Relaxed structures from a DFT study of NF3 adsorbed on bare cubic TaN(100), distorted

They can include metastable forms and reference structures, such as a clean host or a free molecule. Learned potentials proposed many of the starting structures, and made any amorphous part.

A slab (F3N49Ta48), relaxed in rev-vdW-DF2 with the first 32 atoms held:
100
Lattice="12.4534 0 0 0 12.4534 0 0 0 22.0792" pbc="T T F"
N 0 0 5.018
N 3.113 0 5.018
N 6.226 0 5.018
N 9.339 0 5.018
Ta 1.557 1.557 5.018
Ta 4.67 1.557 5.018
Ta 7.783 1.557 5.018
Ta 10.897 1.557 5.018
N 0 3.113 5.018
N 3.113 3.113 5.018
N 6.226 3.113 5.018
N 9.339 3.113 5.018
Ta 1.557 4.67 5.018
Ta 4.67 4.67 5.018
Ta 7.783 4.67 5.018
Ta 10.897 4.67 5.018
N 0 6.226 5.018
N 3.113 6.226 5.018
N 6.226 6.226 5.018
N 9.339 6.226 5.018
Ta 1.557 7.783 5.018
Ta 4.67 7.783 5.018
Ta 7.783 7.783 5.018
Ta 10.897 7.783 5.018
N 0 9.339 5.018
N 3.113 9.339 5.018
N 6.226 9.339 5.018
N 9.339 9.339 5.018
Ta 1.557 10.897 5.018
Ta 4.67 10.897 5.018
Ta 7.783 10.897 5.018
Ta 10.897 10.897 5.018
N 4.773 1.366 7.129
N 10.919 1.376 7.105
N 1.467 1.654 7.125
N 7.841 4.515 7.134
N 10.797 4.799 7.149
N 4.883 7.782 7.146
N 10.866 7.826 7.114
N 1.417 7.856 7.106
N 7.741 7.925 7.131
Ta 3.167 9.121 7.15
N 1.691 10.761 7.102
Ta 3.033 0.072 7.191
N 7.785 1.613 7.166
Ta 3.212 3.06 7.195
Ta 9.481 3.082 7.155
Ta 12.355 3.165 7.216
N 1.642 4.615 7.178
N 4.643 4.783 7.161
Ta 0.031 6.177 7.244
Ta 3.11 6.341 7.196
Ta 9.224 6.269 7.188
Ta 6.35 9.538 7.215
Ta 9.243 9.523 7.223
Ta 12.375 9.501 7.172
N 4.58 10.91 7.154
Ta 0.028 12.31 7.203
Ta 6.384 12.312 7.203
Ta 9.211 12.307 7.221
Ta 6.153 3.1 7.254
Ta 6.333 6.229 7.263
N 10.829 10.96 7.265
N 7.801 10.899 8.139
Ta 1.633 1.678 9.226
Ta 4.65 1.723 9.242
Ta 11.058 1.699 9.206
Ta 1.546 7.648 9.235
Ta 7.817 7.557 9.238
Ta 11.096 7.663 9.229
Ta 4.207 10.913 9.249
Ta 1.351 10.998 9.231
N 9.462 0.254 9.342
Ta 7.735 4.635 9.252
Ta 1.511 4.739 9.304
Ta 4.732 4.661 9.28
Ta 11.047 4.745 9.293
N 9.462 9.081 9.346
N 0.098 9.271 9.348
N 0.062 0.162 9.416
N 6.128 0.217 9.435
Ta 7.784 1.738 9.425
N 9.434 3.189 9.406
Ta 4.653 7.644 9.432
N 6.154 9.125 9.408
N 3.056 9.212 9.386
N 3.119 6.121 9.536
N 9.396 6.16 9.501
N 3.052 0.144 9.561
N 3.111 3.225 9.584
N 6.247 6.16 9.643
N 0.084 3.173 9.66
N 6.178 3.164 9.665
N 0.063 6.216 9.894
Ta 6.897 10.903 9.969
Ta 9.79 10.893 10.252
F 7.876 1.631 11.337
N 8.286 10.863 11.314
F 4.588 7.761 11.354
F 11.167 10.886 11.548

A slab (F3N49Ta48), relaxed in vdW-DF2 with the first 32 atoms held:
100
Lattice="12.7711 0 0 0 12.7711 0 0 0 22.6424" pbc="T T F"
N 0 0 5.146
N 3.193 0 5.146
N 6.385 0 5.146
N 9.578 0 5.146
Ta 1.596 1.596 5.146
Ta 4.789 1.596 5.146
Ta 7.981 1.596 5.146
Ta 11.175 1.596 5.146
N 0 3.193 5.146
N 3.193 3.193 5.146
N 6.385 3.193 5.146
N 9.578 3.193 5.146
Ta 1.596 4.789 5.146
Ta 4.789 4.789 5.146
Ta 7.981 4.789 5.146
Ta 11.175 4.789 5.146
N 0 6.385 5.146
N 3.193 6.385 5.146
N 6.385 6.385 5.146
N 9.578 6.385 5.146
Ta 1.596 7.981 5.146
Ta 4.789 7.981 5.146
Ta 7.981 7.981 5.146
Ta 11.175 7.981 5.146
N 0 9.578 5.146
N 3.193 9.578 5.146
N 6.385 9.578 5.146
N 9.578 9.578 5.146
Ta 1.596 11.175 5.146
Ta 4.789 11.175 5.146
Ta 7.981 11.175 5.146
Ta 11.175 11.175 5.146
N 11.265 4.856 7.145
N 1.703 11.037 7.167
N 4.736 11.13 7.203
N 4.701 1.254 7.313
N 1.64 1.555 7.338
N 11.163 1.553 7.266
N 7.884 4.715 7.292
N 1.691 4.823 7.294
N 4.707 4.909 7.319
Ta 3.193 6.573 7.334
N 8.013 7.96 7.329
N 11.121 8.015 7.285
N 1.405 8.051 7.304
N 5.006 8.055 7.337
N 7.991 1.725 7.362
Ta 3.33 3.115 7.373
Ta 6.219 3.141 7.368
Ta 9.655 3.325 7.352
Ta 3.237 9.353 7.369
Ta 9.427 9.748 7.392
Ta 6.554 9.802 7.441
Ta 12.687 9.82 7.359
N 11.045 11.259 7.41
Ta 6.495 12.575 7.437
Ta 9.418 12.643 7.373
Ta 12.748 3.285 7.466
Ta 9.596 6.299 7.45
Ta 6.355 6.404 7.523
Ta 12.765 6.35 7.532
Ta 0.076 12.611 7.49
Ta 3.075 12.501 7.857
N 8.13 11.214 8.441
N 9.613 0.404 9.548
Ta 4.742 1.899 9.467
Ta 11.271 1.948 9.48
Ta 1.477 7.763 9.528
Ta 7.911 7.769 9.523
Ta 11.249 7.768 9.49
N 6.378 0.381 9.555
Ta 1.464 1.97 9.564
Ta 1.472 4.854 9.598
Ta 7.894 4.941 9.575
Ta 4.907 4.989 9.559
N 3.176 9.302 9.579
N 6.362 9.335 9.573
N 9.628 9.267 9.568
N 12.738 9.347 9.596
N 12.692 0.42 9.731
Ta 8.034 1.799 9.671
N 6.372 3.333 9.745
N 3.184 3.411 9.696
N 9.56 3.354 9.721
N 3.167 6.355 9.705
Ta 11.274 4.864 9.799
Ta 4.857 7.857 9.846
N 3.174 0.498 9.879
N 9.592 6.346 9.895
Ta 0.392 11.27 10.095
Ta 9.356 11.195 10.241
N 12.755 3.327 10.328
N 6.474 6.324 10.299
N -0.001 6.387 10.307
Ta 3.216 11.214 10.287
Ta 6.359 11.259 10.317
F 11.225 11.228 11.217
N 7.899 11.191 11.46
F 7.996 1.735 11.613
F 4.704 7.984 11.777
